Relaxed structures from a DFT study of these cases:
- the reaction Zn* + F* + Hhfac(g) → Zn(hfac)* + HF(g) at the added Zn atom (originally bonded to 5 F) on ZnF2(110) with one added ZnF2 unit
- the reaction Zn(hfac)* + F* → ZnF(hfac)(g) at the added Zn atom (originally bonded to 5 F) on ZnF2(110) with one added ZnF2 unit
- the reaction Zn* + 2 F* → ZnF2(g) at the added Zn atom (originally bonded to 5 F) on ZnF2(110) with one added ZnF2 unit
- the reaction Zn* + 2 F* + Hhfac(g) → ZnF(hfac)(g) + HF(g) at the added Zn atom (originally bonded to 5 F) on ZnF2(110) with one added ZnF2 unit
- the etch reaction ZnF2(s) + Hhfac(g) → ZnF(hfac)(g) + HF(g) of bulk ZnF2 (P42/mnm)
- the added Zn atom (originally bonded to 5 F) carrying 1 hfac (the surface has 1 F fewer) on ZnF2(110) with one added ZnF2 unit

They can include metastable forms and reference structures, such as a clean host or a free molecule. Learned potentials proposed many of the starting structures, and made any amorphous part.

A slab (C5F103HO2Zn49), relaxed in r2SCAN+rVV10 with the first 40 atoms held:
160
Lattice="13.2354 0 0 6.6177 12.4841 0 0 0 30" pbc="T T F"
F 0.038 0 6
F 6.654 0 6
F 6.655 3.121 6
F 13.273 3.121 6
F 6.655 6.242 6
F 13.272 6.242 6
F 6.656 9.364 6
F 13.272 9.363 6
F 4.474 1.561 6.997
F 11.092 1.561 6.997
F 4.474 4.682 6.997
F 11.091 4.682 6.997
F 4.474 7.803 6.997
F 11.091 7.803 6.997
F 11.091 10.924 6.997
F 17.709 10.924 6.997
Zn 6.56 1.561 7.133
Zn 13.178 1.561 7.133
Zn 6.56 4.682 7.133
Zn 13.178 4.682 7.133
Zn 6.56 7.803 7.133
Zn 13.178 7.803 7.133
Zn 6.56 10.924 7.133
Zn 13.178 10.924 7.133
F 2.024 1.561 7.246
F 8.642 1.561 7.245
F 8.642 4.682 7.246
F 15.259 4.682 7.246
F 8.642 7.803 7.246
F 15.259 7.803 7.245
F 8.642 10.924 7.246
F 15.259 10.924 7.246
Zn 3.267 0 7.312
Zn 9.885 0 7.311
Zn 3.267 3.121 7.311
Zn 9.884 3.121 7.311
Zn 9.884 6.242 7.312
Zn 16.502 6.242 7.311
Zn 9.884 9.363 7.312
Zn 16.502 9.363 7.311
F 13.075 6.253 8.542
F 13.075 9.352 8.54
F 13.081 -0.001 8.556
F 6.465 3.123 8.56
F 13.079 3.127 8.556
F 6.466 6.244 8.561
F 6.464 9.361 8.559
F 13.079 12.48 8.557
F 10.02 0.005 9.261
F 3.402 3.114 9.261
F 10.016 3.149 9.265
F 3.379 6.245 9.264
F 10.025 6.269 9.293
F 10.027 9.337 9.286
F 16.614 9.36 9.265
F 10.014 12.46 9.266
F 1.318 1.559 10.431
F 7.934 1.56 10.433
F 14.556 4.677 10.419
F 14.559 10.934 10.413
Zn 3.307 1.553 10.548
Zn 9.922 1.567 10.538
Zn 3.308 4.678 10.549
F 7.937 4.686 10.462
Zn 13.227 6.223 10.507
F 7.939 7.802 10.488
F 14.546 7.803 10.485
Zn 13.226 9.386 10.501
F 7.933 10.918 10.461
Zn 6.614 0.011 10.564
Zn 6.617 3.125 10.564
Zn 13.232 3.11 10.557
Zn 9.923 4.707 10.601
Zn 6.617 6.243 10.564
F 5.285 7.799 10.65
Zn 16.543 7.803 10.556
Zn 6.614 9.36 10.558
Zn 9.922 10.901 10.598
Zn 16.543 10.929 10.554
F 18.521 10.926 10.649
Zn 6.615 12.481 10.555
F 5.295 1.562 10.668
F 11.908 1.561 10.659
F 5.288 4.679 10.657
F 11.919 4.679 10.669
Zn 9.929 7.802 10.664
F 11.947 7.802 10.737
F 11.923 10.932 10.666
F 3.224 0.022 11.843
F 3.206 3.131 11.848
F 9.825 3.096 11.836
F 9.86 6.225 11.938
F 16.459 6.24 11.854
F 9.878 9.378 11.911
F 16.461 9.366 11.858
F 16.439 12.481 11.853
F 13.447 6.164 12.526
F 13.469 9.462 12.507
F 0.096 0.017 12.551
F 6.792 0.011 12.574
F 6.732 3.105 12.565
F 13.399 3.105 12.557
F 6.692 6.224 12.561
F 6.659 9.368 12.551
Zn 13.389 7.82 13.612
Zn 3.349 0.021 13.806
Zn 3.316 3.134 13.8
Zn 9.977 3.091 13.789
F 11.251 4.615 13.767
Zn 3.381 6.235 13.801
F 11.314 7.852 13.764
Zn 16.63 9.367 13.804
F 11.255 10.959 13.792
Zn 16.544 12.472 13.806
F 11.201 1.537 13.906
F 4.586 1.582 13.882
F 4.571 4.663 13.924
F 17.809 10.949 13.916
F 8.723 10.962 13.935
Zn 6.653 1.546 14.007
Zn 13.279 1.568 13.991
Zn 6.673 4.657 13.997
Zn 13.256 4.671 13.977
Zn 9.918 6.203 13.962
F 4.589 7.796 13.95
Zn 6.697 7.801 13.982
F 8.734 7.84 13.954
F 15.371 7.804 14.04
Zn 9.964 9.394 13.954
Zn 6.67 10.935 13.965
Zn 13.274 10.922 13.988
F 8.738 1.53 14.131
F 2.117 1.598 14.091
F 8.728 4.58 14.054
F 15.335 4.73 14.133
F 15.348 10.873 14.156
F 13.223 0.007 15.122
F 6.559 3.098 15.143
F 13.211 3.146 15.139
F 6.617 6.232 15.113
F 13.145 6.404 15.083
F 13.151 9.203 15.073
F 6.587 9.375 15.109
F 13.194 12.444 15.158
F 10.399 6.394 15.818
Zn 11.814 7.664 15.976
O 10.526 9.312 16.036
F 10.042 12.259 16.068
F 8.433 10.894 16.644
C 10.639 10.141 16.999
C 9.635 11.307 16.989
O 12.646 8.027 17.679
C 11.532 10.112 18.056
F 9.562 11.944 18.15
C 12.469 9.097 18.302
H 11.494 10.927 18.76
F 14.681 9.419 19.018
C 13.436 9.27 19.49
F 13.148 10.339 20.242
F 13.408 8.19 20.271

A slab (C5F103HO2Zn49), relaxed in r2SCAN+rVV10 with the first 40 atoms held:
160
Lattice="13.2354 0 0 6.6177 12.4841 0 0 0 30" pbc="T T F"
F 0.038 0 6
F 6.654 0 6
F 6.655 3.121 6
F 13.273 3.121 6
F 6.655 6.242 6
F 13.272 6.242 6
F 6.656 9.364 6
F 13.272 9.363 6
F 4.474 1.561 6.997
F 11.092 1.561 6.997
F 4.474 4.682 6.997
F 11.091 4.682 6.997
F 4.474 7.803 6.997
F 11.091 7.803 6.997
F 11.091 10.924 6.997
F 17.709 10.924 6.997
Zn 6.56 1.561 7.133
Zn 13.178 1.561 7.133
Zn 6.56 4.682 7.133
Zn 13.178 4.682 7.133
Zn 6.56 7.803 7.133
Zn 13.178 7.803 7.133
Zn 6.56 10.924 7.133
Zn 13.178 10.924 7.133
F 2.024 1.561 7.246
F 8.642 1.561 7.245
F 8.642 4.682 7.246
F 15.259 4.682 7.246
F 8.642 7.803 7.246
F 15.259 7.803 7.245
F 8.642 10.924 7.246
F 15.259 10.924 7.246
Zn 3.267 0 7.312
Zn 9.885 0 7.311
Zn 3.267 3.121 7.311
Zn 9.884 3.121 7.311
Zn 9.884 6.242 7.312
Zn 16.502 6.242 7.311
Zn 9.884 9.363 7.312
Zn 16.502 9.363 7.311
F 13.074 6.253 8.542
F 13.075 9.352 8.541
F 13.081 -0.001 8.556
F 6.466 3.123 8.56
F 13.079 3.127 8.556
F 6.466 6.244 8.562
F 6.464 9.361 8.559
F 13.079 12.48 8.557
F 10.021 0.005 9.261
F 3.404 3.114 9.261
F 10.015 3.149 9.266
F 3.379 6.245 9.264
F 10.026 6.269 9.293
F 10.027 9.337 9.286
F 16.614 9.36 9.265
F 10.015 12.46 9.266
F 1.318 1.559 10.431
F 7.934 1.561 10.434
F 14.556 4.677 10.418
F 14.559 10.934 10.412
Zn 3.308 1.552 10.548
Zn 9.922 1.568 10.538
Zn 3.309 4.677 10.548
F 7.937 4.687 10.463
Zn 13.227 6.223 10.506
F 7.94 7.801 10.489
F 14.546 7.803 10.486
Zn 13.227 9.386 10.501
F 7.933 10.918 10.462
Zn 6.615 0.011 10.564
Zn 6.618 3.125 10.565
Zn 13.232 3.111 10.557
Zn 9.923 4.707 10.602
Zn 6.617 6.243 10.564
Zn 16.543 7.804 10.556
Zn 6.614 9.36 10.557
Zn 9.922 10.901 10.597
Zn 16.543 10.93 10.553
F 18.521 10.926 10.649
Zn 6.615 12.482 10.554
F 5.295 1.562 10.67
F 11.908 1.561 10.659
F 5.289 4.679 10.657
F 11.919 4.679 10.668
F 5.285 7.799 10.65
Zn 9.93 7.801 10.664
F 11.947 7.802 10.738
F 11.923 10.932 10.667
F 3.224 0.022 11.842
F 3.206 3.131 11.848
F 9.825 3.096 11.837
F 9.862 6.225 11.94
F 16.46 6.24 11.853
F 9.878 9.378 11.91
F 16.462 9.367 11.857
F 16.438 12.481 11.854
F 13.446 6.161 12.524
F 13.471 9.464 12.508
F 0.097 0.018 12.55
F 6.794 0.01 12.575
F 6.734 3.105 12.565
F 13.398 3.105 12.557
F 6.69 6.225 12.561
F 6.659 9.367 12.551
Zn 13.389 7.819 13.607
Zn 3.35 0.021 13.805
Zn 3.315 3.134 13.8
Zn 9.976 3.091 13.79
F 11.251 4.615 13.771
Zn 3.382 6.234 13.799
F 11.316 7.855 13.761
Zn 16.63 9.367 13.803
F 11.255 10.959 13.791
Zn 16.543 12.472 13.806
F 11.201 1.538 13.906
F 4.586 1.582 13.881
F 4.571 4.663 13.924
F 17.808 10.949 13.911
F 8.722 10.962 13.933
Zn 6.653 1.546 14.007
Zn 13.279 1.568 13.99
Zn 6.675 4.658 13.997
Zn 13.257 4.671 13.979
Zn 9.922 6.205 13.965
F 4.588 7.796 13.959
Zn 6.697 7.801 13.981
F 8.735 7.839 13.955
F 15.37 7.803 14.032
Zn 9.963 9.395 13.953
Zn 6.67 10.935 13.963
Zn 13.275 10.922 13.989
F 8.738 1.53 14.133
F 2.117 1.598 14.091
F 8.729 4.582 14.056
F 15.335 4.731 14.133
F 15.348 10.872 14.164
F 13.221 0.007 15.121
F 6.56 3.098 15.143
F 13.214 3.146 15.14
F 6.62 6.233 15.114
F 13.149 6.405 15.082
F 13.151 9.2 15.075
F 6.588 9.375 15.108
F 13.191 12.444 15.159
F 10.407 6.403 15.819
Zn 11.822 7.674 15.975
O 10.525 9.317 16.035
F 10.034 12.257 16.066
F 8.422 10.893 16.64
C 10.627 10.141 17.004
C 9.623 11.307 16.988
O 12.64 8.032 17.688
C 11.507 10.107 18.071
F 9.545 11.947 18.147
C 12.445 9.094 18.32
H 11.456 10.916 18.781
F 14.637 9.491 19.063
C 13.397 9.267 19.521
F 13.416 8.159 20.262
F 13.054 10.293 20.309
